Relaxed structures: P3121 GaAsO4(01-12) on P3221 SiO2(01-11)

1 cell of GaAsO4(01-12) on 2 of SiO2(01-11), with [2-1-10] along [2-1-10]; the film is strained by −1.1% and −4.0% in the plane and +2.2% along its normal. The learned potential PET-MAD placed the film on the substrate, for up to three pairs of terminations. DFT then relaxed up to 6 Å on each side of the interface, with the rest of the substrate held and the rest of the film rigid, and the same atoms of each slab alone.

The interface (18 As, 18 Ga, 144 O and 36 Si atoms), relaxed in r2SCAN+rVV10:
216
Lattice="4.874 0 0 0 13.6808 0 0 0 53.76" pbc="T T F"
O 3.545 5.478 6.966
O 1.108 12.318 6.966
O 1.809 3.472 7.765
O 4.245 10.313 7.765
Si 2.731 4.816 8.08
Si 0.294 11.656 8.08
O 4.761 1.616 8.23
O 2.324 8.456 8.23
Si 1.31 2.265 8.651
Si 3.747 9.106 8.651
O 2.303 0.99 8.779
O 4.74 7.83 8.779
Si 3.807 0.562 8.936
O 1.646 5.864 8.869
Si 1.37 7.403 8.936
O 4.083 12.705 8.869
O 3.58 4.306 9.438
O 1.143 11.146 9.438
O 1.1 2.708 10.211
O 3.537 9.549 10.211
O 4.152 0.84 10.882
O 1.715 7.68 10.882
Si 3.594 4.703 10.97
Si 1.157 11.543 10.97
O 4.586 5.973 11.253
O 2.149 12.813 11.253
Si 0.173 2.236 11.403
Si 2.61 9.077 11.403
O 2.179 5.136 11.604
O 4.616 11.976 11.604
O 4.017 3.386 11.832
Si 1.16 6.329 11.824
O 1.58 10.226 11.832
Si 3.597 13.17 11.824
O 1.107 1.922 12.659
O 3.544 8.762 12.659
O 1.107 6.646 13.399
O 3.544 13.487 13.399
Si 1.132 2.183 14.254
Si 3.569 9.024 14.254
O 4.112 5.115 14.403
O 1.675 11.955 14.403
O 2.092 3.444 14.575
O 4.529 10.285 14.575
Si 0.173 6.402 14.69
Si 2.61 13.242 14.69
O 4.529 2.519 14.805
O 2.092 9.36 14.805
O 1.675 0.849 14.977
O 4.112 7.689 14.977
Si 3.569 3.78 15.126
Si 1.132 10.621 15.126
O 1.107 6.158 15.98
O 3.544 12.998 15.98
O 3.544 4.042 16.721
O 1.107 10.882 16.721
Si 1.132 6.419 17.576
Si 3.569 13.259 17.576
O 1.675 2.51 17.724
O 4.112 9.351 17.724
O 4.529 0.84 17.896
O 2.092 7.68 17.896
Si 2.61 3.797 18.012
Si 0.173 10.638 18.012
O 4.529 6.755 18.127
O 2.092 13.595 18.127
O 1.675 5.085 18.299
O 4.112 11.925 18.299
Si 1.132 1.176 18.447
Si 3.569 8.016 18.447
O 3.544 3.553 19.302
O 1.107 10.393 19.302
O 1.107 1.437 20.043
O 3.544 8.277 20.043
Si 3.559 3.823 20.895
Si 1.146 10.651 20.903
O 1.68 6.743 21.032
O 4.121 13.59 21.054
O 4.515 5.088 21.198
O 2.11 11.914 21.217
Si 0.171 1.206 21.34
Si 2.62 8.024 21.34
O 2.072 4.144 21.423
O 4.547 10.998 21.462
O 4.102 2.487 21.616
O 1.684 9.313 21.616
Si 1.121 5.413 21.754
Si 3.583 12.253 21.779
O 3.575 7.778 22.61
O 1.076 0.975 22.656
O 1.1 5.656 23.342
O 3.546 12.535 23.379
Si 3.581 8.028 24.216
O 1.662 10.948 24.231
Si 1.099 1.206 24.258
O 4.088 4.127 24.328
O 2.077 2.446 24.592
Si 0.187 5.401 24.649
O 4.526 9.297 24.555
Si 2.545 12.235 24.608
O 2.081 8.356 24.703
O 4.511 1.553 24.85
O 4.117 6.688 24.927
O 1.624 13.519 24.942
Si 3.548 2.831 25.099
Si 1.152 9.635 25.058
O 1.125 5.092 25.903
O 3.463 11.943 25.945
O 1.255 10.016 26.606
O 3.556 3.199 26.715
O 1.549 1.626 27.474
O 3.985 8.325 27.476
Ga 0.878 5.493 27.624
As 3.234 12.265 27.613
O 3.967 0.073 27.907
As 2.542 2.855 28.044
Ga 0.213 9.692 28.007
O 1.62 12.416 28.036
O 1.683 7.06 28.146
O 4.01 5.658 28.167
Ga 0.797 0.316 28.502
As 3.324 7.169 28.488
O 3.906 11.037 28.501
O 1.59 4.109 28.599
O 3.575 2.479 29.318
O 1.167 9.442 29.54
O 3.649 7.634 30.076
O 1.117 0.842 30.221
O 1.511 5.949 30.957
O 4.013 12.901 30.959
Ga 3.302 3.021 31.072
As 0.839 9.872 31.127
O 1.538 11.377 31.448
As 0.13 0.455 31.537
O 4.119 4.606 31.506
Ga 2.583 7.327 31.521
O 4.084 9.995 31.526
O 1.573 3.249 31.595
As 0.869 4.748 31.932
Ga 3.267 11.578 31.974
O 4.003 1.686 32.096
O 1.503 8.684 32.103
O 1.157 0.099 32.822
O 3.607 7 32.989
O 1.169 5.178 33.534
O 3.595 12.069 33.707
O 3.935 3.496 34.421
O 1.556 10.494 34.434
Ga 0.855 0.575 34.575
As 3.283 7.413 34.596
O 4 8.898 34.926
O 1.656 2.171 35.008
Ga 0.135 4.863 35.009
O 1.654 7.555 35.009
As 2.583 11.702 35.011
O 4.005 0.831 35.093
As 3.284 2.313 35.421
Ga 0.85 9.15 35.446
O 3.94 6.235 35.597
O 1.567 12.918 35.59
O 3.594 11.33 36.315
O 1.17 4.55 36.483
O 3.606 2.729 37.028
O 1.157 9.62 37.201
O 1.498 1.046 37.915
O 3.993 8.045 37.928
As 0.846 4.964 38.09
Ga 3.292 11.806 38.068
O 1.563 6.448 38.419
Ga 2.572 2.414 38.502
O 4.091 5.106 38.502
As 0.146 9.252 38.505
O 4.093 13.402 38.501
O 1.568 12.062 38.586
Ga 3.287 6.7 38.94
As 0.847 13.545 38.915
O 1.503 3.785 39.091
O 4.003 10.468 39.084
O 1.157 8.88 39.809
O 3.607 2.1 39.977
O 1.169 0.279 40.522
O 3.595 7.17 40.694
O 1.556 5.595 41.422
O 3.935 12.278 41.409
As 3.283 2.514 41.584
Ga 0.855 9.356 41.562
O 4.071 3.967 41.836
O 1.681 10.995 41.768
As 2.599 6.79 41.99
O 3.979 9.579 42.031
Ga 0.189 13.552 41.987
O 1.696 2.661 42.102
As 3.253 11.056 42.353
Ga 0.852 4.321 42.549
O 1.602 8.023 42.523
O 3.91 1.275 42.639
O 3.628 6.431 43.272
O 1.185 13.119 43.433
O 3.444 11.464 44
O 1.233 4.849 44.235
O 1.114 9.886 44.182
Ga 3.497 1.749 44.624
O 4.023 3.408 44.55
As 1.013 0.04 45.008
O 1.748 1.546 45.005
Ga 3.336 6.875 45.049
Ga 2.169 11.005 45.253
O 4.279 0.312 45.405
O 1.582 7.268 45.399
As 0.874 8.782 45.478
As 0.229 4.346 45.564
O 4.092 8.516 45.583
O 1.659 12.582 46.041
O 4.093 5.613 46.057
O 1.654 9.806 46.614
O 0.972 3.605 46.782

The strained slab of P3121 GaAsO4(01-12) alone (18 As, 18 Ga and 72 O atoms), relaxed in r2SCAN+rVV10:
108
Lattice="4.874 0 0 0 13.6808 0 0 0 33.6" pbc="T T F"
O 4.249 10.968 6.9
O 4.038 3.744 6.965
O 2.082 1.68 7.324
O 3.627 8.155 7.365
O 1.945 12.548 7.642
O 1.463 6.535 7.666
Ga 0.386 4.97 7.885
As 3.545 12.123 7.934
As 2.908 2.989 7.992
O 4.324 13.621 8.023
Ga 4.252 9.633 8.282
Ga 1.2 0.387 8.354
As 2.916 7.012 8.392
O 1.662 3.948 8.626
O 3.875 5.685 8.786
O 3.473 11.049 9.271
O 3.782 2.553 9.367
O 0.792 9.338 9.428
O 3.042 7.897 9.835
O 1.242 0.828 10.155
O 1.462 5.919 10.886
O 4.023 12.941 10.92
Ga 3.261 3.018 11.064
As 0.774 9.841 11.06
O 1.519 11.337 11.307
As 0.171 0.483 11.434
O 1.522 3.227 11.547
O 4.061 4.613 11.531
Ga 2.524 7.297 11.486
O 4.087 9.942 11.676
As 0.824 4.724 11.883
Ga 3.253 11.575 11.862
O 4.006 1.688 12.021
O 1.506 8.687 12.028
O 1.16 0.101 12.746
O 3.61 7.002 12.914
O 1.172 5.181 13.459
O 3.598 12.072 13.632
O 3.938 3.498 14.346
O 1.559 10.496 14.359
Ga 0.858 0.577 14.499
As 3.286 7.415 14.521
O 1.659 2.173 14.932
Ga 0.138 4.865 14.934
O 1.657 7.557 14.933
O 4.003 8.9 14.851
As 2.586 11.704 14.936
O 4.008 0.833 15.017
As 3.287 2.316 15.346
Ga 0.853 9.152 15.371
O 3.943 6.237 15.522
O 1.57 12.92 15.515
O 3.597 11.332 16.24
O 1.173 4.552 16.408
O 3.609 2.731 16.953
O 1.161 9.622 17.125
O 1.501 1.048 17.84
O 3.996 8.047 17.853
As 0.849 4.966 18.015
Ga 3.295 11.808 17.993
O 1.566 6.45 18.344
Ga 2.575 2.416 18.427
O 4.094 5.108 18.427
As 0.149 9.255 18.43
O 4.096 13.404 18.426
O 1.571 12.064 18.511
As 0.85 13.547 18.839
Ga 3.29 6.702 18.865
O 1.506 3.787 19.015
O 4.006 10.47 19.009
O 1.16 8.883 19.734
O 3.61 2.102 19.901
O 1.172 0.281 20.446
O 3.598 7.173 20.619
O 1.559 5.597 21.347
O 3.938 12.28 21.334
As 3.286 2.516 21.509
Ga 0.858 9.359 21.487
O 1.684 10.997 21.692
O 4.074 3.969 21.761
As 2.602 6.792 21.915
Ga 0.192 13.555 21.912
O 1.699 2.663 22.026
O 3.982 9.582 21.956
As 3.256 11.059 22.278
O 1.605 8.025 22.447
Ga 0.855 4.323 22.473
O 3.913 1.277 22.564
O 3.631 6.433 23.197
O 1.188 13.121 23.358
O 3.447 11.466 23.925
O 1.117 9.888 24.106
O 1.236 4.851 24.16
Ga 3.5 1.751 24.548
O 4.026 3.411 24.475
As 1.016 0.042 24.933
O 1.751 1.548 24.93
Ga 3.339 6.878 24.974
Ga 2.172 11.007 25.178
O 4.282 0.315 25.329
O 1.585 7.27 25.324
As 0.877 8.784 25.403
As 0.232 4.348 25.489
O 4.095 8.518 25.508
O 4.096 5.615 25.982
O 1.662 12.585 25.966
O 1.657 9.808 26.539
O 0.975 3.608 26.706
